Relaxed surfaces of MnHfO3 (R-3)

Miller indices refer to the conventional cell with roughly a = 5.4 Å, c = 14.4 Å. A slab's termination, or an adsorbate's site, needn't be the most stable one. Unless it was free, the lattice is the bulk crystal's, which may come from another functional.

A (0001) slab with H2O added as an adsorbate (2 H, 12 Hf, 12 Mn and 37 O atoms), relaxed in r2SCAN with the first 18 atoms held:
63
Lattice="0 9.3458 0 -8.0937 4.6729 0 0 0 23.8122" pbc="T T F"
Mn -0.003 0.003 6.768
Mn -2.7 4.676 6.77
Mn -5.399 9.349 6.768
O -1.03 1.631 7.116
O -3.601 2.973 7.114
O -6.173 4.749 7.114
O -0.776 4.749 7.114
O -3.727 6.304 7.117
O -6.298 7.647 7.115
O -0.902 7.647 7.115
O -3.475 9.42 7.115
O -6.425 10.977 7.118
Hf -5.399 3.118 8.011
Hf -0.004 3.117 8.01
Hf -2.7 7.79 8.012
Hf -2.703 1.56 8.418
Hf -5.401 6.235 8.418
Hf -0.004 6.233 8.419
O -1.654 3.047 9.38
O -4.634 4.582 9.386
O -7.212 6.397 9.382
O -1.816 6.399 9.382
O -4.349 7.719 9.381
O -7.34 9.253 9.384
O -1.947 9.254 9.383
O -4.515 11.07 9.387
O -7.047 12.395 9.379
Mn -5.404 9.339 10.249
Mn -2.693 4.68 10.268
Mn -0.013 9.349 10.258
Mn -5.394 3.122 11.032
Mn -2.7 7.799 11.038
Mn -0.012 3.118 11.061
O -0.91 1.387 11.904
O -3.472 3.217 11.944
O -6.444 4.748 11.912
O -1.079 4.763 11.897
O -3.584 6.099 11.948
O -6.132 7.892 11.89
O -0.766 7.895 11.904
O -6.287 10.749 11.905
O -3.737 9.407 11.956
Hf -2.696 1.57 12.911
Hf -5.419 6.232 12.871
Hf -0.013 6.233 12.872
Hf -0.013 0.01 13.284
Hf -2.696 4.678 13.305
Hf -5.424 9.364 13.269
O -7.091 6.18 14.137
O -7.228 9.485 14.141
O -1.898 3.056 14.198
O -4.501 4.844 14.198
O -1.68 6.181 14.182
O -1.804 9.494 14.2
O -4.391 10.832 14.198
O -7.325 12.394 14.172
O -4.711 7.731 14.278
Mn -5.401 3.136 14.5
Mn -2.745 7.798 14.455
Mn -0.008 3.114 14.795
H -5.838 7.571 15.795
O -6.585 7.759 16.41
H -6.409 8.65 16.73

A (0001) slab with NH3 added as an adsorbate (3 H, 12 Hf, 12 Mn, 1 N and 36 O atoms), relaxed in r2SCAN with the first 18 atoms held:
64
Lattice="0 9.3458 0 -8.0937 4.6729 0 0 0 23.8122" pbc="T T F"
Mn -0.003 0.003 6.768
Mn -2.7 4.676 6.77
Mn -5.399 9.349 6.768
O -1.03 1.631 7.116
O -3.601 2.973 7.114
O -6.173 4.749 7.114
O -0.776 4.749 7.114
O -3.727 6.304 7.117
O -6.298 7.647 7.115
O -0.902 7.647 7.115
O -3.475 9.42 7.115
O -6.425 10.977 7.118
Hf -5.399 3.118 8.011
Hf -0.004 3.117 8.01
Hf -2.7 7.79 8.012
Hf -2.703 1.56 8.418
Hf -5.401 6.235 8.418
Hf -0.004 6.233 8.419
O -1.65 3.044 9.379
O -4.64 4.582 9.383
O -7.213 6.4 9.382
O -1.818 6.395 9.382
O -4.352 7.723 9.385
O -7.339 9.252 9.383
O -1.94 9.255 9.388
O -4.514 11.07 9.384
O -7.047 12.391 9.383
Mn -8.09 4.678 10.253
Mn -2.701 4.666 10.258
Mn -5.41 9.353 10.265
Mn -0.007 3.119 11.034
Mn -2.707 7.793 11.03
Mn -5.399 12.46 11.061
O -0.888 1.415 11.948
O -3.446 3.205 11.899
O -1.055 4.74 11.917
O -6.47 4.766 11.895
O -3.592 6.077 11.916
O -6.183 7.875 11.945
O -0.777 7.88 11.915
O -3.749 9.407 11.944
O -6.29 10.715 11.899
Hf -5.396 6.214 12.883
Hf -8.091 10.903 12.881
Hf -2.713 10.909 12.901
Hf -2.71 4.669 13.281
Hf -0.003 9.329 13.279
Hf -5.404 9.353 13.3
O -4.509 4.794 14.148
O -1.944 3.046 14.205
O -1.679 6.152 14.182
O -4.647 7.71 14.204
O -7.206 9.49 14.194
O -1.795 9.494 14.2
O -4.396 10.852 14.188
O -7.306 12.38 14.152
O -7.055 6.107 14.25
Mn -0.003 3.092 14.423
Mn -2.71 7.788 14.45
Mn -5.398 12.444 14.809
H -6.282 5.088 16.054
N -5.951 4.28 16.59
H -6.713 3.964 17.178
H -5.2 4.603 17.188

A (0001) slab with NH3 added as an adsorbate (3 H, 12 Hf, 12 Mn, 1 N and 36 O atoms), relaxed in r2SCAN with the first 18 atoms held:
64
Lattice="0 9.3458 0 -8.0937 4.6729 0 0 0 23.8122" pbc="T T F"
Mn -0.003 0.003 6.768
Mn -2.7 4.676 6.77
Mn -5.399 9.349 6.768
O -1.03 1.631 7.116
O -3.601 2.973 7.114
O -6.173 4.749 7.114
O -0.776 4.749 7.114
O -3.727 6.304 7.117
O -6.298 7.647 7.115
O -0.902 7.647 7.115
O -3.475 9.42 7.115
O -6.425 10.977 7.118
Hf -5.399 3.118 8.011
Hf -0.004 3.117 8.01
Hf -2.7 7.79 8.012
Hf -2.703 1.56 8.418
Hf -5.401 6.235 8.418
Hf -0.004 6.233 8.419
O -1.65 3.043 9.379
O -4.639 4.582 9.383
O -7.213 6.4 9.382
O -1.818 6.396 9.382
O -4.353 7.723 9.385
O -7.339 9.252 9.382
O -1.941 9.255 9.387
O -4.514 11.069 9.384
O -7.047 12.391 9.383
Mn -8.091 4.679 10.25
Mn -2.699 4.666 10.255
Mn -5.41 9.351 10.267
Mn -0.006 3.116 11.035
Mn -2.708 7.792 11.03
Mn -5.397 12.458 11.061
O -0.888 1.414 11.949
O -3.446 3.201 11.902
O -1.055 4.737 11.914
O -6.468 4.767 11.893
O -3.592 6.078 11.919
O -6.184 7.874 11.949
O -0.777 7.877 11.912
O -3.748 9.404 11.95
O -6.287 10.712 11.898
Hf -5.396 6.213 12.886
Hf -8.09 10.9 12.878
Hf -2.713 10.907 12.907
Hf -2.709 4.666 13.281
Hf -0.002 9.324 13.274
Hf -5.404 9.354 13.304
O -4.507 4.793 14.148
O -7.303 12.377 14.147
O -1.941 3.045 14.205
O -1.677 6.151 14.179
O -4.65 7.709 14.208
O -7.208 9.489 14.194
O -1.792 9.49 14.201
O -4.398 10.854 14.193
O -7.052 6.097 14.256
Mn -8.091 7.759 14.418
Mn -2.712 7.785 14.447
Mn -5.398 12.449 14.817
H -6.322 5.101 16.025
N -6.029 4.284 16.567
H -6.836 3.948 17.077
H -5.337 4.595 17.237

A (0001) slab (12 Hf, 12 Mn and 36 O atoms), relaxed in r2SCAN with the first 18 atoms held:
60
Lattice="0 9.3458 0 -8.0937 4.6729 0 0 0 23.8122" pbc="T T F"
Mn -0.003 0.003 6.768
Mn -2.7 4.676 6.77
Mn -5.399 9.349 6.768
O -1.03 1.631 7.116
O -3.601 2.973 7.114
O -6.173 4.749 7.114
O -0.776 4.749 7.114
O -3.727 6.304 7.117
O -6.298 7.647 7.115
O -0.902 7.647 7.115
O -3.475 9.42 7.115
O -6.425 10.977 7.118
Hf -5.399 3.118 8.011
Hf -0.004 3.117 8.01
Hf -2.7 7.79 8.012
Hf -2.703 1.56 8.418
Hf -5.401 6.235 8.418
Hf -0.004 6.233 8.419
O -1.652 3.046 9.381
O -4.64 4.582 9.383
O -7.213 6.398 9.383
O -1.816 6.397 9.384
O -4.35 7.72 9.382
O -7.338 9.253 9.384
O -1.942 9.254 9.384
O -4.514 11.071 9.383
O -7.047 12.392 9.382
Mn -0.004 0.002 10.259
Mn -2.703 4.674 10.261
Mn -5.401 9.349 10.261
Mn -5.401 3.118 11.043
Mn -0.004 3.119 11.041
Mn -2.703 7.791 11.041
O -0.892 1.395 11.918
O -3.464 3.212 11.917
O -6.452 4.747 11.918
O -1.056 4.747 11.919
O -3.589 6.067 11.918
O -6.161 7.884 11.917
O -0.766 7.886 11.918
O -3.754 9.419 11.92
O -6.288 10.741 11.917
Hf -2.702 1.559 12.883
Hf -5.401 6.232 12.884
Hf -0.005 6.232 12.884
Hf -2.704 4.676 13.291
Hf -5.401 9.348 13.291
Hf -0.007 9.348 13.291
O -1.931 3.044 14.187
O -4.503 4.819 14.188
O -7.075 6.163 14.184
O -1.679 6.162 14.185
O -4.627 7.717 14.187
O -7.202 9.491 14.186
O -1.806 9.492 14.187
O -4.377 10.834 14.185
O -7.327 12.391 14.188
Mn -0.007 3.117 14.537
Mn -2.704 7.79 14.538
Mn -5.402 12.462 14.535
